Relaxed crystal structures

Na3IrH4 (I4/mmm), relaxed in r2SCAN:
{"group": "I4/mmm", "cell": {"a": 5.449, "c": 6.389}, "sites": [["Na", "2a", 0, 0, 0], ["Na", "4d", 0, 0.5, 0.25], ["Ir", "2b", 0, 0, 0.5], ["H", "8h", 0.2831, 0.2831, 0]]}

Na4RhH5 (I4), relaxed in r2SCAN:
{"group": "I4", "cell": {"a": 6.936, "c": 5.258}, "sites": [["Rh", "2a", 0, 0, 0.02], ["H", "2a", 0, 0, 0.344], ["H", "8c", 0.0595, 0.2369, 0.9831], ["Na", "8c", 0.3868, 0.2233, 0.0245]]}

Na3RhH4 (Cmcm), relaxed in r2SCAN:
{"group": "Cmcm", "cell": {"a": 4.474, "b": 9.757, "c": 9.736}, "sites": [["Rh", "4c", 0, 0.7992, 0.25], ["Na", "4c", 0, 0.48, 0.25], ["Na", "8f", 0, 0.1664, 0.0766], ["H", "8f", 0, 0.6806, 0.1249], ["H", "8f", 0, 0.9257, 0.1345]]}

Na3RhH4 (Immm), relaxed in r2SCAN:
{"group": "Immm", "cell": {"a": 3.705, "b": 5.256, "c": 10.243}, "sites": [["Na", "2a", 0, 0, 0], ["Na", "4j", 0.5, 0, 0.2923], ["Rh", "2c", 0.5, 0.5, 0], ["H", "8l", 0, 0.2285, 0.3849]]}
